Relaxed surfaces of NiMg3O4 (Cmmm)

Miller indices refer to the conventional cell with roughly a = 8.4 Å, b = 5.9 Å, c = 3.0 Å. A slab's termination, or an adsorbate's site, needn't be the most stable one. Unless it was free, the lattice is the bulk crystal's, which may come from another functional.

A (100) slab (12 Mg, 4 Ni and 16 O atoms), relaxed in r2SCAN+U with the first 16 atoms held:
32
Lattice="2.9734 0 0 0 5.9269 0 0 0 29.0165" pbc="T T F"
O 0 0 11.355
Mg 1.487 1.482 11.369
O 0 2.963 11.383
Mg 1.487 4.445 11.369
Ni 0 0 13.466
O 1.487 1.495 13.466
Mg 0 2.963 13.466
O 1.487 4.432 13.466
O 0 0 15.578
Mg 1.487 1.482 15.564
O 0 2.963 15.55
Mg 1.487 4.445 15.564
Mg 0 0 17.661
O 1.487 1.469 17.661
Ni 0 2.963 17.661
O 1.487 4.458 17.661
O 0 2.963 7.134
O 0 0 7.162
Mg 1.487 1.488 7.208
Mg 1.487 4.439 7.208
Mg 0 0 9.264
O 1.487 1.47 9.276
Ni 0 2.963 9.265
O 1.487 4.457 9.276
O 0 0 19.744
Mg 1.487 1.487 19.763
O 0 2.963 19.769
Mg 1.487 4.44 19.763
Ni 0 0 21.817
O 1.487 1.487 21.865
Mg 0 2.963 21.851
O 1.487 4.439 21.865

A (021) slab (30 Mg, 10 Ni and 40 O atoms), relaxed in r2SCAN+U:
80
Lattice="8.396 0 0 0 8.3901 0 0 0 22.7347" pbc="T T F"
O 2.08 0 7.138
O 6.278 4.195 7.138
Ni 4.188 0 7.21
O 6.289 0 7.156
Mg 8.384 0 7.191
Mg 2.085 2.092 7.192
O 4.183 2.106 7.158
Mg 6.283 2.103 7.192
O 8.381 2.09 7.158
O 2.091 4.195 7.156
Mg 4.186 4.195 7.191
Ni 8.386 4.195 7.21
Mg 2.085 6.299 7.192
O 4.183 6.285 7.158
Mg 6.283 6.287 7.192
O 8.381 6.301 7.158
Ni 2.076 0 9.26
O 4.185 0 9.276
Mg 6.279 0 9.257
O 8.367 0 9.264
O 2.078 2.11 9.274
Mg 4.177 2.1 9.266
O 6.276 2.085 9.274
Mg 8.375 2.095 9.266
Mg 2.081 4.195 9.257
O 4.169 4.195 9.264
Ni 6.274 4.195 9.26
O 8.383 4.195 9.276
O 2.078 6.28 9.274
Mg 4.177 6.29 9.266
O 6.276 6.305 9.274
Mg 8.375 6.295 9.266
O 2.081 0 11.378
Mg 4.17 0 11.367
O 6.258 0 11.356
Ni 8.368 0 11.367
Mg 2.071 2.098 11.367
O 4.17 2.082 11.367
Mg 6.269 2.098 11.367
O 8.368 2.113 11.367
O 2.06 4.195 11.356
Ni 4.17 4.195 11.367
O 6.279 4.195 11.378
Mg 8.368 4.195 11.367
Mg 2.071 6.293 11.367
O 4.17 6.308 11.367
Mg 6.269 6.293 11.367
O 8.368 6.277 11.367
Mg 2.06 0 13.477
O 4.154 0 13.459
Ni 6.264 0 13.474
O 8.369 0 13.47
O 2.064 2.085 13.461
Mg 4.162 2.1 13.468
O 6.262 2.11 13.461
Mg 8.36 2.095 13.468
Ni 2.066 4.195 13.474
O 4.171 4.195 13.47
Mg 6.258 4.195 13.477
O 8.352 4.195 13.459
O 2.064 6.305 13.461
Mg 4.162 6.29 13.468
O 6.262 6.28 13.461
Mg 8.36 6.295 13.468
Ni 4.152 0 15.525
Mg 8.351 0 15.544
Mg 2.057 2.103 15.543
Mg 6.255 2.092 15.543
Mg 4.153 4.195 15.544
Ni 8.35 4.195 15.525
Mg 2.057 6.287 15.543
Mg 6.255 6.299 15.543
O 2.05 0 15.578
O 6.259 0 15.596
O 4.156 2.106 15.576
O 8.354 2.09 15.576
O 2.061 4.195 15.596
O 6.248 4.195 15.578
O 4.156 6.285 15.576
O 8.354 6.301 15.576
